Relaxed structures: P4/nmm SmSF(001) on I-42d CuGaSe2(110)

6 cells of SmSF(001) on 2 of CuGaSe2(110), with [100] along [1-10]; the film is strained by +2.3% and −4.8% in the plane and +1.4% along its normal. The learned potential PET-MAD placed the film on the substrate, for up to three pairs of terminations. DFT then relaxed up to 6 Å on each side of the interface, with the rest of the substrate held and the rest of the film rigid, and the same atoms of each slab alone.

The interface (24 Cu, 36 F, 24 Ga, 36 S, 48 Se and 36 Sm atoms), relaxed in r2SCAN+rVV10:
204
Lattice="4.6083 6.4309 0 -8.9742 6.4309 0 0 0 56" pbc="T T F"
Se -3.401 2.473 6.579
Se -5.584 8.904 6.579
Se -7.938 5.701 6.921
Se -1.146 5.7 6.921
Cu -1.494 3.41 7.525
Ga -5.898 6.819 7.5
Ga 0.893 6.819 7.5
Cu -3.676 9.841 7.525
Cu -6.474 9.459 8.721
Cu 0.317 9.459 8.721
Se 0.098 2.423 8.934
Se -4.485 5.522 8.929
Se 2.306 5.522 8.929
Ga -2.25 6.434 8.918
Ga 4.541 6.435 8.918
Se -2.085 8.853 8.934
Ga -1.067 3.226 10.889
Se -7.863 5.647 10.909
Se -1.071 5.647 10.909
Cu -5.586 6.423 10.874
Cu 1.205 6.423 10.874
Se -5.537 8.832 10.865
Se 1.254 8.832 10.865
Ga -3.25 9.657 10.889
Cu 0 0 12.868
Se 0.021 2.399 12.883
Ga -4.487 3.215 12.868
Ga 2.304 3.215 12.868
Se -4.448 5.639 12.852
Se 2.343 5.639 12.852
Cu -2.183 6.431 12.868
Se -2.161 8.83 12.883
Cu -1.091 3.215 14.846
Se -1.07 5.615 14.83
Ga -5.579 6.431 14.846
Ga 1.213 6.431 14.846
Cu -3.274 9.646 14.846
Se -3.253 12.045 14.83
Se -3.356 2.424 14.861
Se -5.539 8.855 14.861
Ga 0 0 16.823
Se 0.039 2.424 16.808
Cu -4.487 3.215 16.823
Cu 2.304 3.215 16.823
Se -4.466 5.615 16.839
Se 2.326 5.615 16.839
Ga -2.183 6.431 16.823
Se -2.144 8.855 16.808
Ga -1.091 3.215 18.801
Se -7.843 5.639 18.817
Se -1.052 5.639 18.817
Cu -5.579 6.431 18.801
Cu 1.213 6.431 18.801
Se -5.557 8.83 18.786
Se 1.234 8.83 18.786
Ga -3.274 9.646 18.801
Cu 0 0 20.779
Se 0.021 2.399 20.795
Ga -4.487 3.215 20.779
Ga 2.304 3.215 20.779
Se -4.448 5.639 20.764
Se 2.343 5.639 20.764
Cu -2.183 6.431 20.779
Se -2.161 8.83 20.795
Se -1.07 5.615 22.742
Se -3.253 12.045 22.742
Se -3.356 2.424 22.772
Cu -1.091 3.215 22.757
Ga -5.579 6.431 22.757
Ga 1.213 6.431 22.757
Se -5.539 8.855 22.772
Cu -3.274 9.646 22.757
Se 0.149 2.369 24.64
Cu -4.617 3.311 24.617
Se 2.416 5.517 24.673
Ga -2.251 6.48 24.688
Se -4.537 5.686 24.796
Se -2.237 8.902 24.763
Ga -4.301 12.812 24.793
Cu -6.554 9.548 24.869
Ga -1.146 3.26 26.444
Cu 1.199 6.443 26.437
Se 1.257 8.8 26.404
Se -1.016 5.636 26.548
Se -7.846 5.639 26.905
Cu -5.575 6.407 26.896
Se -5.57 8.82 26.95
Ga -3.263 9.632 26.87
Ga -4.301 3.184 28.422
Se -0.209 2.541 28.518
Ga 1.948 3.604 28.505
Se 2.016 5.933 28.591
Cu 4.333 6.535 28.605
Se -1.859 8.597 28.589
Se -4.226 5.504 28.67
Cu -1.955 6.176 28.684
S 1.165 8.896 30.597
S -1.09 5.651 30.722
S -0.308 0.251 30.941
S 1.988 3.419 30.895
S -4.193 7.901 30.947
S -1.902 11.065 30.988
Sm -3.798 5.198 31.628
Sm 1.542 6.194 31.62
Sm -0.771 2.989 31.664
Sm -1.522 8.364 31.686
Sm -6.738 7.231 31.944
Sm -4.411 10.493 31.949
F -2.279 4.041 33.196
F 0.054 7.285 33.195
F -1.954 1.41 33.255
F 0.687 1.961 33.327
F 0.372 4.592 33.274
F 2.968 5.157 33.316
F -2.587 6.731 33.321
F -0.28 9.923 33.314
F -5.21 6.176 33.374
F -5.627 8.898 33.441
F -2.925 9.384 33.395
F -7.919 5.678 33.472
Sm -0.454 0.325 34.929
Sm -3.425 2.454 34.86
Sm 1.856 3.537 34.935
Sm -6.387 4.578 34.927
Sm -1.116 5.667 34.858
Sm -4.095 7.799 34.928
S -0.774 2.988 35.776
S -3.765 5.131 35.776
S 1.531 6.203 35.776
S -6.756 7.275 35.776
S -1.461 8.347 35.776
S -4.452 10.491 35.776
S -0.429 0.309 37.814
S -3.42 2.453 37.814
S 1.875 3.524 37.814
S -6.412 4.596 37.814
S -1.116 5.668 37.814
S -4.107 7.812 37.814
Sm -0.773 2.988 38.686
Sm -3.764 5.131 38.686
Sm 1.531 6.203 38.686
Sm -6.756 7.275 38.686
Sm -1.46 8.347 38.686
Sm -4.452 10.49 38.686
F 0.721 1.914 40.225
F -2.27 4.057 40.225
F 3.026 5.129 40.225
F -5.261 6.201 40.225
F 0.034 7.273 40.225
F -2.957 9.416 40.225
F -1.924 1.381 40.319
F -4.916 3.524 40.319
F 0.38 4.596 40.319
F -7.907 5.668 40.319
F -2.611 6.74 40.319
F -5.603 8.883 40.319
Sm -0.43 0.309 41.855
Sm -3.422 2.452 41.855
Sm 1.874 3.524 41.855
Sm -6.413 4.596 41.855
Sm -1.117 5.668 41.855
Sm -4.109 7.811 41.855
S -0.774 2.988 42.728
S -3.765 5.131 42.728
S 1.531 6.203 42.728
S -6.756 7.275 42.728
S -1.461 8.347 42.728
S -4.452 10.491 42.728
S -0.429 0.309 44.766
S -3.42 2.453 44.766
S 1.875 3.524 44.766
S -6.412 4.596 44.766
S -1.116 5.668 44.766
S -4.107 7.812 44.766
Sm -0.775 2.987 45.58
Sm -3.766 5.131 45.58
Sm 1.53 6.202 45.58
Sm -6.757 7.274 45.58
Sm -1.462 8.346 45.58
Sm -4.453 10.49 45.58
F 0.726 1.919 47.089
F -2.265 4.062 47.089
F 3.03 5.134 47.089
F -5.257 6.206 47.089
F 0.039 7.278 47.089
F -2.953 9.421 47.089
F -1.918 1.391 47.173
F -4.91 3.535 47.173
F 0.386 4.606 47.173
F -7.901 5.678 47.173
F -2.606 6.75 47.173
F -5.597 8.894 47.173
Sm -0.425 0.317 48.663
Sm -3.416 2.461 48.663
Sm 1.879 3.532 48.663
Sm -6.408 4.604 48.663
Sm -1.112 5.676 48.663
Sm -4.104 7.82 48.663
S -0.768 2.998 49.605
S -3.76 5.141 49.605
S 1.536 6.213 49.605
S -6.751 7.285 49.605
S -1.455 8.357 49.605
S -4.447 10.5 49.605

The strained slab of P4/nmm SmSF(001) alone (36 F, 36 S and 36 Sm atoms), relaxed in r2SCAN+rVV10:
108
Lattice="4.6083 6.4309 0 -8.9742 6.4309 0 0 0 32" pbc="T T F"
S 1.859 3.518 6.52
S -1.132 5.662 6.52
S 4.163 6.734 6.52
S -4.123 7.805 6.52
S 1.172 8.877 6.52
S -1.819 11.021 6.52
Sm -0.788 2.982 7.486
Sm -3.78 5.126 7.486
Sm 1.516 6.198 7.486
Sm -6.771 7.27 7.486
Sm -1.475 8.341 7.486
Sm -4.467 10.485 7.486
F 0.708 1.911 9.036
F -2.283 4.055 9.036
F 3.012 5.127 9.036
F -5.275 6.199 9.036
F 0.021 7.271 9.036
F -2.971 9.414 9.036
F 0.364 4.59 9.085
F -2.627 6.734 9.085
F 2.668 7.805 9.085
F -5.619 8.877 9.085
F -0.323 9.949 9.085
F -3.315 12.093 9.085
Sm 1.86 3.519 10.638
Sm -1.131 5.663 10.638
Sm 4.164 6.734 10.638
Sm -4.123 7.806 10.638
Sm 1.173 8.878 10.638
Sm -1.818 11.022 10.638
S -0.788 2.983 11.507
S -3.779 5.127 11.507
S 1.517 6.199 11.507
S -6.77 7.27 11.507
S -1.475 8.342 11.507
S -4.466 10.486 11.507
S 1.861 3.52 13.546
S -1.13 5.663 13.546
S 4.165 6.735 13.546
S -4.121 7.807 13.546
S 1.174 8.879 13.546
S -1.817 11.022 13.546
Sm -0.787 2.983 14.418
Sm -3.778 5.127 14.418
Sm 1.517 6.199 14.418
Sm -6.77 7.27 14.418
Sm -1.474 8.342 14.418
Sm -4.466 10.486 14.418
F 0.707 1.909 15.956
F -2.284 4.053 15.956
F 3.011 5.124 15.956
F -5.275 6.196 15.956
F 0.02 7.268 15.956
F -2.971 9.412 15.956
F 0.366 4.591 16.051
F -2.625 6.735 16.051
F 2.67 7.807 16.051
F -5.617 8.879 16.051
F -0.321 9.95 16.051
F -3.313 12.094 16.051
Sm 1.86 3.519 17.587
Sm -1.131 5.663 17.587
Sm 4.164 6.735 17.587
Sm -4.123 7.807 17.587
Sm 1.173 8.878 17.587
Sm -1.819 11.022 17.587
S -0.788 2.983 18.46
S -3.779 5.127 18.46
S 1.517 6.199 18.46
S -6.77 7.27 18.46
S -1.475 8.342 18.46
S -4.466 10.486 18.46
S 1.861 3.52 20.498
S -1.13 5.663 20.498
S 4.165 6.735 20.498
S -4.121 7.807 20.498
S 1.174 8.879 20.498
S -1.817 11.022 20.498
Sm -0.789 2.982 21.311
Sm -3.78 5.126 21.311
Sm 1.515 6.198 21.311
Sm -6.771 7.269 21.311
Sm -1.476 8.341 21.311
Sm -4.467 10.485 21.311
F 0.712 1.914 22.821
F -2.279 4.057 22.821
F 3.016 5.129 22.821
F -5.271 6.201 22.821
F 0.025 7.273 22.821
F -2.967 9.416 22.821
F -1.932 1.386 22.905
F -4.924 3.53 22.905
F 0.372 4.602 22.905
F -7.915 5.673 22.905
F -2.62 6.745 22.905
F -5.611 8.889 22.905
Sm 1.865 3.528 24.395
Sm -1.126 5.671 24.395
Sm 4.169 6.743 24.395
Sm -4.118 7.815 24.395
Sm 1.178 8.887 24.395
Sm -1.813 11.03 24.395
S -0.782 2.993 25.337
S -3.774 5.137 25.337
S 1.522 6.208 25.337
S -6.765 7.28 25.337
S -1.469 8.352 25.337
S -4.461 10.496 25.337
